Relaxed structures from a DFT study of these cases:
- triethylaluminium adsorbed on a full inhibitor layer of butanethiol (bound by BuSH → C4H9S* + ½ H2; 5.9 per nm²) on bare Mo(110)
- the reaction AlEt3 → C6H14Al* + H* (by C-H scission; AlEt3 = triethylaluminium) at a full inhibitor layer of butanethiol (bound by BuSH → C4H9S* + ½ H2; 5.9 per nm²) on bare Mo(110)
- the reaction AlEt3 → AlEt2* + Et* (AlEt3 = triethylaluminium) at a full inhibitor layer of butanethiol (bound by BuSH → C4H9S* + ½ H2; 5.9 per nm²) on bare Mo(110)
- the reaction [C4H9S]* + AlEt3 → Et* + [C4H9S]AlEt2 (AlEt3 = triethylaluminium) at a full inhibitor layer of butanethiol (bound by BuSH → C4H9S* + ½ H2; 5.9 per nm²) on bare Mo(110)
- triethylaluminium adsorbed on a full inhibitor layer of butanethiol (bound by BuSH → C4H9S* + ½ H2; 5.9 per nm²), less one molecule per cell, on bare Mo(110)
- the reaction AlEt3 → C6H14Al* + H* (by C-H scission; AlEt3 = triethylaluminium) at a full inhibitor layer of butanethiol (bound by BuSH → C4H9S* + ½ H2; 5.9 per nm²), less one molecule per cell, on bare Mo(110)
- the reaction [C4H9S]* + AlEt3 → Et* + [C4H9S]AlEt2 (AlEt3 = triethylaluminium) at a full inhibitor layer of butanethiol (bound by BuSH → C4H9S* + ½ H2; 5.9 per nm²), less one molecule per cell, on bare Mo(110)
- the reaction AlEt3 → AlEt2* + Et* (AlEt3 = triethylaluminium) at a full inhibitor layer of butanethiol (bound by BuSH → C4H9S* + ½ H2; 5.9 per nm²), less one molecule per cell, on bare Mo(110)

They can include metastable forms and reference structures, such as a clean host or a free molecule. Learned potentials proposed many of the starting structures, and made any amorphous part.

A slab (AlC38H87Mo88S8), relaxed in r2SCAN+rVV10 with the first 44 atoms held:
222
Lattice="12.9631 0 0 -6.1003 11.8623 0 0 0 30" pbc="T T F"
Mo 6.482 0 6
Mo 9.15 0.539 6
Mo 11.819 1.078 6
Mo 1.525 1.618 6
Mo 4.194 2.157 6
Mo 6.863 2.696 6
Mo 9.532 3.235 6
Mo -0.762 3.774 6
Mo 1.906 4.314 6
Mo 4.575 4.853 6
Mo 7.244 5.392 6
Mo -3.05 5.931 6
Mo -0.381 6.47 6
Mo 2.288 7.01 6
Mo 4.957 7.549 6
Mo 7.625 8.088 6
Mo -2.669 8.627 6
Mo 0 9.166 6
Mo 2.669 9.706 6
Mo 5.338 10.245 6
Mo -4.957 10.784 6
Mo -2.288 11.323 6
Mo 0 0 8.223
Mo 2.669 0.539 8.223
Mo 5.338 1.078 8.223
Mo 8.007 1.618 8.223
Mo 10.676 2.157 8.223
Mo 0.381 2.696 8.223
Mo 3.05 3.235 8.223
Mo 5.719 3.774 8.223
Mo 8.388 4.314 8.223
Mo -1.906 4.853 8.223
Mo 0.763 5.392 8.223
Mo 3.431 5.931 8.223
Mo 6.1 6.47 8.223
Mo 8.769 7.01 8.223
Mo -1.525 7.549 8.223
Mo 1.144 8.088 8.223
Mo 3.813 8.627 8.223
Mo 6.482 9.166 8.223
Mo -3.813 9.706 8.223
Mo -1.144 10.245 8.223
Mo 1.525 10.784 8.223
Mo 4.194 11.323 8.223
Mo 9.144 0.545 10.445
Mo 11.793 1.096 10.412
Mo 1.539 1.594 10.446
Mo 6.837 2.715 10.44
Mo 7.251 5.381 10.441
Mo 9.904 5.926 10.449
Mo 7.61 8.095 10.447
Mo -2.651 8.612 10.429
Mo 2.664 9.723 10.439
Mo 5.348 10.232 10.448
Mo -4.961 10.778 10.448
Mo -2.304 11.328 10.438
Mo 0.387 11.85 10.428
Mo 4.182 2.161 10.476
Mo 9.545 3.239 10.481
Mo -0.759 3.768 10.467
Mo 1.902 4.329 10.459
Mo 4.553 4.864 10.456
Mo -0.389 6.452 10.495
Mo 2.292 7.008 10.464
Mo 4.966 7.553 10.467
Mo 0.011 9.163 10.458
Mo 12.943 0.033 12.565
Mo 5.339 1.066 12.588
Mo 7.961 1.576 12.58
Mo 10.653 2.127 12.642
Mo 0.336 2.667 12.564
Mo 3.114 3.255 12.63
Mo 6.136 6.5 12.594
Mo 8.748 6.99 12.6
Mo -1.507 7.537 12.615
Mo 1.131 8.066 12.648
Mo 3.85 8.67 12.586
Mo -3.749 9.687 12.566
Mo -1.147 10.215 12.606
Mo 4.184 11.28 12.609
Mo 2.621 0.496 12.737
Mo 5.765 3.782 12.678
Mo 8.369 4.315 12.662
Mo 0.875 5.445 12.669
Mo 3.428 5.918 12.679
Mo 6.523 9.204 12.716
Mo 1.524 10.772 12.651
Mo -1.945 4.799 12.765
S -5.026 10.75 14.343
S 9.364 0.846 14.398
S 3.893 1.743 14.401
S -0.169 4.095 14.401
S 4.636 7.287 14.385
S -2.775 6.49 14.47
S 0.272 9.629 14.474
S 7.148 3.725 14.718
H 7.252 6.043 15.47
H 0.611 11.692 15.64
H -2.185 8.44 15.707
H 9.716 2.67 15.888
C 7.09 5.085 15.974
H -0.216 6.908 15.988
C -2.302 7.4 16.023
C 0.502 10.666 16.007
C 9.551 1.607 16.081
H 0.252 2.493 16.103
H 2.282 3.941 16.099
H 3.855 0.225 16.236
C 3.786 1.315 16.199
C 0.169 3.581 16.151
C 4.128 7.081 16.157
H 3.073 7.37 16.175
C -5.265 10.978 16.174
H 0.984 0.187 16.334
H 11.606 1.108 16.354
H 6.079 5.073 16.392
H 4.203 6.013 16.377
H 2.601 10.453 16.383
H 6.647 10.742 16.359
H 2.793 1.621 16.538
H -0.454 10.591 16.537
H 8.572 1.5 16.557
H 5.861 1.72 16.562
H 9.125 4.904 16.626
H -3.31 10.217 16.627
H -0.721 3.837 16.731
C 1.421 4.206 16.725
H 1.343 5.296 16.682
C -1.053 6.875 16.695
H -3.171 7.322 16.68
H 6.042 7.759 16.844
C 10.662 0.995 16.896
H 4.808 3.069 16.883
H 4.785 8.985 16.892
H -4.614 9.09 16.944
C 1.653 10.244 16.892
C 4.89 1.982 16.996
H -1.199 5.826 16.976
C -4.33 10.146 17.022
H 4.403 11.778 17.001
C 8.119 4.835 17.061
C 4.985 7.923 17.082
H 1.621 9.161 17.055
H 8.016 3.81 17.437
H -0.6 8.743 17.651
H 8.024 6.835 17.858
C -0.73 7.696 17.941
H 1.375 7.143 17.997
H 7.708 0.187 18.058
H 1.77 2.657 18.182
H 10.877 2.727 18.159
C 1.638 3.746 18.166
H 3.735 4.287 18.235
C 7.992 5.804 18.231
C 1.578 10.969 18.234
C 10.764 1.642 18.276
C 4.856 1.6 18.472
C -4.353 10.592 18.481
H -4.061 11.649 18.534
H 4.989 0.516 18.565
H -0.097 1.211 18.555
C 4.742 7.596 18.553
H -1.583 7.675 18.626
H 7.006 5.684 18.693
H 4.93 6.529 18.715
C 0.515 7.212 18.668
H 0.597 10.771 18.684
H 9.821 1.497 18.816
H 0.73 3.936 18.752
C 2.83 4.417 18.831
H -2.894 5.743 18.832
H 3.685 7.753 18.793
H 3.66 10.758 18.787
H 3.867 1.82 18.888
H 6.923 2.112 18.892
H 2.666 5.49 18.939
H -5.378 10.541 18.856
C 11.922 1.086 19.09
H 0.36 6.212 19.09
H -2.392 9.877 19.071
H 5.781 3.409 19.232
C 2.672 10.575 19.211
H 11.792 0.017 19.275
C 5.923 2.326 19.281
C 9.08 5.594 19.272
H 6.674 8.223 19.306
H -3.686 8.701 19.302
H 5.446 9.487 19.343
C -3.437 9.764 19.368
H 0.797 7.916 19.461
C 5.614 8.418 19.49
H 2.614 9.512 19.455
H 9.051 4.575 19.667
H 3.024 4.008 19.825
H 12.017 1.584 20.056
H -1.212 4.634 20.111
H 8.983 6.281 20.116
H 2.598 11.134 20.147
H 5.904 2.032 20.332
H -3.518 10.059 20.416
H 5.406 8.189 20.537
H 0.025 9.786 20.616
H 3.794 6.056 21.034
H -1.603 7.864 20.997
H 1.046 4.341 21.185
C -1.122 4.491 21.191
H -1.349 3.439 21.391
H 2.745 8.312 21.386
H -1.919 5.083 21.648
C -0.435 9.596 21.591
C 0.262 4.908 21.699
Al 0.645 6.837 21.671
C -0.842 8.125 21.744
H -1.282 10.283 21.68
C 3.587 6.421 22.042
C 2.472 7.474 22.038
H 0.301 9.889 22.343
H 4.529 6.807 22.444
H 3.318 5.547 22.642
H -1.353 7.985 22.708
H 0.367 4.613 22.755
H 2.404 7.935 23.037

A slab (C32H72Mo88S8), relaxed in r2SCAN+rVV10 with the first 44 atoms held:
200
Lattice="12.9631 0 0 -6.1003 11.8623 0 0 0 27.5" pbc="T T F"
Mo 6.482 0 6
Mo 9.15 0.539 6
Mo 11.819 1.078 6
Mo 1.525 1.618 6
Mo 4.194 2.157 6
Mo 6.863 2.696 6
Mo 9.532 3.235 6
Mo -0.762 3.774 6
Mo 1.906 4.314 6
Mo 4.575 4.853 6
Mo 7.244 5.392 6
Mo -3.05 5.931 6
Mo -0.381 6.47 6
Mo 2.288 7.01 6
Mo 4.957 7.549 6
Mo 7.625 8.088 6
Mo -2.669 8.627 6
Mo 0 9.166 6
Mo 2.669 9.706 6
Mo 5.338 10.245 6
Mo -4.957 10.784 6
Mo -2.288 11.323 6
Mo 0 0 8.223
Mo 2.669 0.539 8.223
Mo 5.338 1.078 8.223
Mo 8.007 1.618 8.223
Mo 10.676 2.157 8.223
Mo 0.381 2.696 8.223
Mo 3.05 3.235 8.223
Mo 5.719 3.774 8.223
Mo 8.388 4.314 8.223
Mo -1.906 4.853 8.223
Mo 0.763 5.392 8.223
Mo 3.431 5.931 8.223
Mo 6.1 6.47 8.223
Mo 8.769 7.01 8.223
Mo -1.525 7.549 8.223
Mo 1.144 8.088 8.223
Mo 3.813 8.627 8.223
Mo 6.482 9.166 8.223
Mo -3.813 9.706 8.223
Mo -1.144 10.245 8.223
Mo 1.525 10.784 8.223
Mo 4.194 11.323 8.223
Mo 9.147 0.542 10.448
Mo 11.79 1.097 10.421
Mo 1.536 1.595 10.445
Mo 6.836 2.725 10.442
Mo 1.883 4.337 10.434
Mo 7.253 5.378 10.441
Mo -3.058 5.948 10.443
Mo 2.658 9.727 10.439
Mo 5.361 10.222 10.427
Mo -2.305 11.339 10.426
Mo 0.392 11.846 10.439
Mo 4.184 2.16 10.459
Mo 9.541 3.232 10.462
Mo -0.774 3.772 10.461
Mo 4.551 4.857 10.463
Mo -0.38 6.47 10.477
Mo 2.295 7.005 10.46
Mo 4.965 7.544 10.462
Mo 7.607 8.09 10.45
Mo -2.657 8.617 10.461
Mo 0.014 9.165 10.469
Mo -4.948 10.781 10.456
Mo 7.993 1.605 12.542
Mo 5.33 1.047 12.572
Mo 0.374 2.65 12.567
Mo 3.076 3.248 12.596
Mo -1.93 4.796 12.59
Mo 6.138 6.487 12.589
Mo 8.786 6.978 12.648
Mo 1.134 8.062 12.623
Mo 3.851 8.649 12.568
Mo -3.79 9.699 12.566
Mo -1.121 10.24 12.582
Mo 4.236 11.274 12.581
Mo 6.85 11.86 12.568
Mo 10.654 2.117 12.695
Mo 5.769 3.747 12.713
Mo 8.4 4.33 12.651
Mo 0.809 5.411 12.66
Mo 3.394 5.883 12.676
Mo -1.539 7.556 12.708
Mo 6.516 9.173 12.686
Mo 1.542 10.799 12.749
Mo 2.654 0.516 12.786
S 9.155 0.536 14.343
S 4.628 7.243 14.343
S 4.001 1.975 14.39
S -0.419 4.065 14.351
S 0.212 9.522 14.44
S -4.879 11.013 14.419
S 7.238 3.7 14.714
S -2.848 6.766 14.673
H 7.287 5.999 15.529
H -2.712 9.001 15.636
H 0.829 0.927 15.939
H 0.309 11.359 15.932
C 7.098 5.028 15.997
C -2.989 8.023 16.038
H 3.999 3.644 16.057
C 0.134 10.298 16.13
C -5.186 11.713 16.125
C 9.135 0.703 16.187
C 3.897 2.56 16.157
C -0.287 4.276 16.178
H 1.818 4.709 16.171
H 0.795 6.129 16.232
C 4.371 7.351 16.163
H 10.106 2.609 16.333
H 6.061 4.999 16.344
H 3.309 7.577 16.285
H -4.046 8.053 16.32
H 8.144 1.103 16.422
H 11.206 1.234 16.379
H 4.983 9.392 16.362
H -0.905 10.179 16.448
H 6.797 11.329 16.419
H 2.877 2.339 16.483
H -1.235 4.731 16.479
H 6.303 8.237 16.465
H 5.934 2.116 16.628
H -0.236 3.262 16.58
C 0.9 5.107 16.618
H 4.571 6.361 16.579
H 3.122 11.549 16.577
C 10.231 1.595 16.729
H -3.131 11.619 16.728
H 9.082 4.847 16.781
C 5.263 8.412 16.773
H 2.119 9.77 16.761
H -1.061 7.597 16.862
C 4.948 1.999 17.092
C 8.051 4.742 17.142
C -4.12 11.386 17.144
H 4.794 0.925 17.243
C -2.106 7.587 17.195
C 1.097 9.744 17.156
H -4.124 10.312 17.347
H -2.332 6.543 17.444
H 0.873 8.689 17.351
H 7.936 3.695 17.453
C 1.003 5.111 18.143
H 7.959 6.694 18.05
H 1.838 1.372 18.238
H -2.055 9.486 18.207
H 1.152 11.611 18.215
C 10.188 1.603 18.258
H 5.091 3.798 18.252
H 3.123 5.538 18.31
C 7.818 5.647 18.346
H 2.1 6.972 18.331
C 5.168 8.425 18.295
C 1.765 0.297 18.445
C 4.918 2.73 18.434
C -2.259 8.439 18.449
H 1.098 4.077 18.496
C 1.001 10.553 18.45
H 10.265 0.571 18.62
H 9.204 1.961 18.583
H -0.695 2.093 18.62
H -1.765 3.493 18.586
H 0.064 5.489 18.564
H 4.119 8.523 18.59
H 5.655 10.521 18.554
H 6.771 5.558 18.661
C 2.169 5.935 18.669
H 5.503 7.458 18.683
H 7.047 9.444 18.656
H 0.742 0.127 18.799
H -3.305 8.407 18.78
H -0.021 10.474 18.84
C 11.275 2.451 18.901
H 3.915 2.655 18.871
C 5.989 9.544 18.918
H 6.958 2.276 19.004
H 3.782 0.018 19.194
H 9.779 5.376 19.23
H 3.02 10.291 19.186
H -0.302 7.994 19.272
C 5.952 2.212 19.424
C 8.728 5.309 19.519
C 1.993 10.129 19.522
C -3.35 11.774 19.54
C -1.35 7.989 19.585
H 5.769 1.165 19.677
H 2.198 5.939 19.761
H 1.887 9.07 19.771
H -3.489 10.733 19.841
H 8.55 4.288 19.867
H -1.592 6.973 19.904
H 11.206 2.425 19.991
H 5.912 9.549 20.007
H 2.63 0.537 20.427
H 5.94 2.787 20.352
H 8.571 5.984 20.363
H 1.853 10.704 20.44
H -1.439 8.643 20.456

A slab (AlC38H87Mo88S8), relaxed in r2SCAN+rVV10 with the first 44 atoms held:
222
Lattice="12.9631 0 0 -6.1003 11.8623 0 0 0 30" pbc="T T F"
Mo 6.482 0 6
Mo 9.15 0.539 6
Mo 11.819 1.078 6
Mo 1.525 1.618 6
Mo 4.194 2.157 6
Mo 6.863 2.696 6
Mo 9.532 3.235 6
Mo -0.762 3.774 6
Mo 1.906 4.314 6
Mo 4.575 4.853 6
Mo 7.244 5.392 6
Mo -3.05 5.931 6
Mo -0.381 6.47 6
Mo 2.288 7.01 6
Mo 4.957 7.549 6
Mo 7.625 8.088 6
Mo -2.669 8.627 6
Mo 0 9.166 6
Mo 2.669 9.706 6
Mo 5.338 10.245 6
Mo -4.957 10.784 6
Mo -2.288 11.323 6
Mo 0 0 8.223
Mo 2.669 0.539 8.223
Mo 5.338 1.078 8.223
Mo 8.007 1.618 8.223
Mo 10.676 2.157 8.223
Mo 0.381 2.696 8.223
Mo 3.05 3.235 8.223
Mo 5.719 3.774 8.223
Mo 8.388 4.314 8.223
Mo -1.906 4.853 8.223
Mo 0.763 5.392 8.223
Mo 3.431 5.931 8.223
Mo 6.1 6.47 8.223
Mo 8.769 7.01 8.223
Mo -1.525 7.549 8.223
Mo 1.144 8.088 8.223
Mo 3.813 8.627 8.223
Mo 6.482 9.166 8.223
Mo -3.813 9.706 8.223
Mo -1.144 10.245 8.223
Mo 1.525 10.784 8.223
Mo 4.194 11.323 8.223
Mo 11.801 1.084 10.436
Mo 9.493 3.226 10.446
Mo -0.762 3.774 10.45
Mo 1.913 4.331 10.446
Mo 4.561 4.846 10.448
Mo 7.246 5.39 10.433
Mo -3.033 5.934 10.446
Mo 2.281 7.023 10.435
Mo 7.6 8.105 10.411
Mo -2.642 8.592 10.414
Mo -0.013 9.18 10.417
Mo 2.651 9.713 10.449
Mo -4.953 10.771 10.42
Mo -2.314 11.354 10.413
Mo 6.503 0.016 10.494
Mo 9.144 0.52 10.468
Mo 1.53 1.625 10.526
Mo 4.183 2.141 10.495
Mo 6.856 2.707 10.47
Mo -0.368 6.476 10.469
Mo 4.958 7.562 10.466
Mo 5.349 10.244 10.484
Mo 8.782 6.985 12.544
Mo -3.81 9.68 12.512
Mo -1.167 10.242 12.514
Mo 5.285 1.051 12.623
Mo 10.698 2.171 12.582
Mo 0.489 2.782 12.617
Mo 5.798 3.794 12.594
Mo 8.423 4.317 12.632
Mo -1.911 4.845 12.555
Mo 3.438 5.883 12.591
Mo 6.155 6.487 12.589
Mo 1.194 8.076 12.598
Mo 3.845 8.601 12.645
Mo 4.145 11.257 12.61
Mo 12.878 0.048 12.743
Mo 2.616 0.459 12.702
Mo 0.734 5.36 12.663
Mo -1.533 7.594 12.744
Mo 6.507 9.193 12.712
Mo 8.072 1.574 12.797
Mo 1.44 10.723 12.752
Mo 3.147 3.289 12.857
S -0.781 1.71 14.371
S -2.892 6.349 14.449
S 5.333 7.937 14.444
S -0.141 9.213 14.385
S -4.939 10.599 14.388
S 3.752 1.615 14.531
S 7.294 3.187 14.491
H 3.504 5.814 14.549
S 2.684 11.837 14.499
C 3.601 4.673 14.647
H -0.31 4.783 14.673
Al 1.674 6.769 14.842
H 2.658 4.396 15.121
H 5.546 5.271 15.391
C 0.323 5.365 15.373
C 4.722 4.619 15.682
H 5.128 3.619 15.785
H -0.4 6.1 15.756
H -3.359 8.233 15.842
H 7.716 5.059 15.871
H 9.066 3.92 15.966
C 7.98 4.012 16.035
C -3.419 7.161 16.047
H 6.223 9.516 15.979
H -0.824 10.823 15.976
H 1.855 0.161 16.112
H 0.882 3.412 16.09
H 8.485 6.91 16.128
C 5.488 8.731 16.117
H -1.749 9.32 16.12
C -0.742 9.737 16.083
H -3.299 10.553 16.088
C -4.314 10.946 16.124
H 11.809 0.272 16.204
C 12.166 1.302 16.162
C 8.267 0.196 16.276
C 3.297 1.985 16.309
H 4.515 9.194 16.265
H 1.124 11.739 16.332
H 8.289 1.275 16.398
H 3.332 3.063 16.387
H 3.588 7.124 16.361
H 2.517 8.464 16.442
H 0.244 1.321 16.487
H 2.252 1.718 16.453
C 0.799 4.426 16.484
C 2.54 7.374 16.524
H -1.512 3.273 16.632
H 4.365 4.951 16.67
H 10.271 2.009 16.894
H 1.774 4.687 16.899
H 5.244 1.454 17.04
C 11.333 2.25 17.001
H 5.365 6.813 17.099
H 4.095 11.571 17.103
H -1.606 7.024 17.203
H 1.094 9.643 17.188
H 6.362 3.318 17.293
H 0.103 4.406 17.329
C -2.661 6.746 17.288
H 6.909 7.604 17.276
C 5.831 7.789 17.255
C 0.058 9.322 17.291
H 2.924 10.291 17.266
C 3.039 11.378 17.313
H 3.994 0.294 17.44
C 4.196 1.364 17.351
C 7.431 3.528 17.37
H -2.679 5.654 17.378
H 0.082 8.234 17.361
H 7.917 9.392 17.432
C -5.043 10.482 17.368
H 6.878 10.807 17.357
H 7.907 2.593 17.671
C 2.149 6.926 17.94
H 1.11 6.6 18.034
H 7.123 5.482 18.193
H 2.761 6.079 18.265
H -3.164 8.479 18.444
C 11.76 2.167 18.464
H -0.122 2.342 18.52
C 7.652 4.564 18.467
H 8.713 4.819 18.508
C -3.254 7.393 18.539
H 4.282 8.52 18.515
H -0.482 11.005 18.5
H 1.689 0.297 18.554
H 4.321 3.1 18.602
H 8.635 7.188 18.577
C 5.358 8.349 18.591
H -1.586 9.658 18.634
C -0.525 9.915 18.57
H -3.312 10.802 18.613
C -4.374 11.066 18.613
C 8.808 0.011 18.721
C 3.993 2.058 18.699
H 2.296 7.719 18.681
H 9.003 1.087 18.771
H 11.6 1.147 18.831
H 5.809 9.33 18.758
H 2.92 2.108 18.922
H 1.635 11.754 18.904
H -1.697 4.187 19.035
H 9.96 3.037 19.311
C 11.044 3.167 19.356
H 5.792 1.299 19.646
H 5.179 6.459 19.636
H 4.574 11.295 19.665
H 6.114 3.899 19.845
C 7.189 4.093 19.837
C -2.604 6.927 19.834
H -1.515 6.98 19.768
C 5.647 7.438 19.773
C 0.18 9.453 19.837
H 1.234 9.729 19.825
H 3.303 10.098 19.828
C 3.499 11.172 19.816
C 4.721 1.385 19.853
H 6.721 7.273 19.899
H 0.131 8.369 19.945
C -5.006 10.604 19.918
H 4.335 0.377 20.025
H 7.976 9.515 20.002
H 6.914 10.922 19.988
H 7.69 3.165 20.126
H -2.868 5.891 20.056
H 11.349 3.072 20.4
H 7.398 4.839 20.607
H -2.917 7.539 20.683
H 5.267 7.862 20.705
H -0.272 9.901 20.725
H 4.608 1.949 20.78
H -4.477 11.018 20.779
H 3.251 11.57 20.802

A slab (C32H72Mo88S8), relaxed in r2SCAN+rVV10 with the first 44 atoms held:
200
Lattice="12.9631 0 0 -6.1003 11.8623 0 0 0 27.5" pbc="T T F"
Mo 6.482 0 6
Mo 9.15 0.539 6
Mo 11.819 1.078 6
Mo 1.525 1.618 6
Mo 4.194 2.157 6
Mo 6.863 2.696 6
Mo 9.532 3.235 6
Mo -0.762 3.774 6
Mo 1.906 4.314 6
Mo 4.575 4.853 6
Mo 7.244 5.392 6
Mo -3.05 5.931 6
Mo -0.381 6.47 6
Mo 2.288 7.01 6
Mo 4.957 7.549 6
Mo 7.625 8.088 6
Mo -2.669 8.627 6
Mo 0 9.166 6
Mo 2.669 9.706 6
Mo 5.338 10.245 6
Mo -4.957 10.784 6
Mo -2.288 11.323 6
Mo 0 0 8.223
Mo 2.669 0.539 8.223
Mo 5.338 1.078 8.223
Mo 8.007 1.618 8.223
Mo 10.676 2.157 8.223
Mo 0.381 2.696 8.223
Mo 3.05 3.235 8.223
Mo 5.719 3.774 8.223
Mo 8.388 4.314 8.223
Mo -1.906 4.853 8.223
Mo 0.763 5.392 8.223
Mo 3.431 5.931 8.223
Mo 6.1 6.47 8.223
Mo 8.769 7.01 8.223
Mo -1.525 7.549 8.223
Mo 1.144 8.088 8.223
Mo 3.813 8.627 8.223
Mo 6.482 9.166 8.223
Mo -3.813 9.706 8.223
Mo -1.144 10.245 8.223
Mo 1.525 10.784 8.223
Mo 4.194 11.323 8.223
Mo 4.185 2.154 10.443
Mo 1.874 4.323 10.446
Mo 4.563 4.859 10.447
Mo 7.261 5.367 10.426
Mo -3.056 5.943 10.441
Mo 2.303 7.002 10.424
Mo 4.952 7.537 10.437
Mo 7.606 8.083 10.439
Mo 0.01 9.172 10.446
Mo 2.655 9.717 10.441
Mo 5.338 10.196 10.403
Mo -2.293 11.341 10.41
Mo 9.155 0.534 10.457
Mo 11.83 1.081 10.472
Mo 1.527 1.602 10.471
Mo 6.839 2.7 10.451
Mo 9.535 3.227 10.508
Mo -0.762 3.77 10.467
Mo -0.405 6.47 10.496
Mo -2.675 8.643 10.473
Mo -4.945 10.781 10.48
Mo 0.409 11.857 10.456
Mo 5.329 1.029 12.557
Mo 10.691 2.18 12.624
Mo 3.095 3.301 12.564
Mo 8.404 4.328 12.588
Mo 0.883 5.496 12.614
Mo 6.139 6.456 12.566
Mo 8.726 7.005 12.636
Mo -1.539 7.582 12.613
Mo 1.129 8.088 12.637
Mo 3.801 8.65 12.574
Mo 6.493 9.166 12.64
Mo -3.828 9.722 12.576
Mo -1.199 10.256 12.613
Mo 4.174 11.266 12.608
Mo 6.772 11.733 12.567
Mo 5.716 3.764 12.674
Mo 3.443 5.934 12.665
Mo 1.495 10.786 12.66
Mo 2.648 0.56 12.797
Mo 7.953 1.604 12.792
Mo 0.383 2.678 12.759
Mo -1.942 4.85 12.801
S 4.044 1.998 14.324
S 9.617 0.818 14.388
S 0.896 0.907 14.445
S -0.145 4.334 14.398
S 4.798 7.322 14.352
S 0.248 9.509 14.401
S 7.262 3.343 14.528
S -2.764 6.46 14.494
H -0.794 6.983 15.773
H 9.072 4.123 15.899
H 7.725 5.26 15.871
C -1.854 7.194 15.949
H -2.011 8.274 15.88
C 7.987 4.206 16.003
H -4.612 10.143 15.984
C 0.566 0.214 16.14
H 2.187 4.403 16.067
H 4.886 5.733 16.112
C 4.741 6.818 16.136
H 6.429 11.636 16.111
C 9.519 0.6 16.224
C 3.941 2.161 16.162
C 0.068 4.105 16.21
H 2.621 9.465 16.19
C 0.537 9.969 16.176
H 0.65 11.055 16.167
H -3.49 11.452 16.269
H 2.885 2.02 16.41
H 0.037 3.025 16.356
H 4.212 3.201 16.362
H 3.745 11.433 16.396
H 8.461 0.685 16.483
H 11.387 1.57 16.545
H 3.732 7.037 16.495
H 6.785 7.386 16.476
C -4.479 11.075 16.549
H 4.602 0.171 16.621
H 5.877 1.37 16.575
H -0.805 4.543 16.697
C 1.363 4.692 16.73
H 1.316 5.786 16.687
H -0.391 9.724 16.703
H 0.567 1.064 16.829
H 10.013 2.601 16.831
H 1.573 8.194 16.792
C 1.728 9.28 16.802
C 4.845 1.202 16.9
C 10.386 1.584 16.977
C 5.808 7.508 16.963
H 5.615 8.587 16.986
H -2.413 5.536 17.202
H 7.619 2.56 17.342
C 7.48 3.646 17.318
C -2.342 6.627 17.266
H 6.398 3.815 17.391
H -3.365 6.971 17.456
H -3.418 8.972 17.977
C -4.531 10.817 18.051
H 1.746 3.129 18.154
C 1.629 4.219 18.157
H 3.745 4.691 18.161
H -0.428 6.598 18.239
C 1.934 9.774 18.232
H 2.034 10.864 18.219
H 6.095 5.872 18.31
H -2.429 10.391 18.298
H 7.467 10.368 18.312
C 4.726 1.385 18.411
H 8.173 5.354 18.435
C 5.849 6.935 18.378
C -1.428 7.008 18.427
H 4.058 9.365 18.364
C 10.456 1.261 18.467
H 9.244 3.981 18.494
C 8.187 4.265 18.521
H -1.307 8.097 18.455
C -3.393 9.922 18.512
H 10.74 0.208 18.595
H -4.487 11.775 18.583
H 3.7 1.153 18.722
H 4.885 2.441 18.659
H -0.495 1.968 18.85
H 0.75 4.425 18.781
C 2.858 4.867 18.773
H 2.725 5.949 18.845
H 4.851 6.98 18.819
H 7.832 7.682 18.849
H 1.031 9.562 18.815
H 6.738 0.763 18.906
H 9.458 1.363 18.91
C 3.14 9.163 18.922
H 11.234 3.206 19.041
H 3.034 8.08 19
H -0.545 11.328 18.99
C 5.71 0.527 19.191
C 11.45 2.147 19.205
C 6.836 7.639 19.296
H 6.522 8.666 19.494
H -3.437 9.711 19.583
H 3.06 4.486 19.776
H -2.034 5.424 19.781
C -1.95 6.513 19.77
C 7.579 3.846 19.851
H 6.533 4.16 19.921
H 3.268 9.559 19.932
H 7.602 2.76 19.973
H -2.944 6.92 19.975
H 5.616 0.683 20.268
H 11.435 1.965 20.282
H 6.922 7.125 20.256
H -1.292 6.805 20.59
H 8.117 4.289 20.692
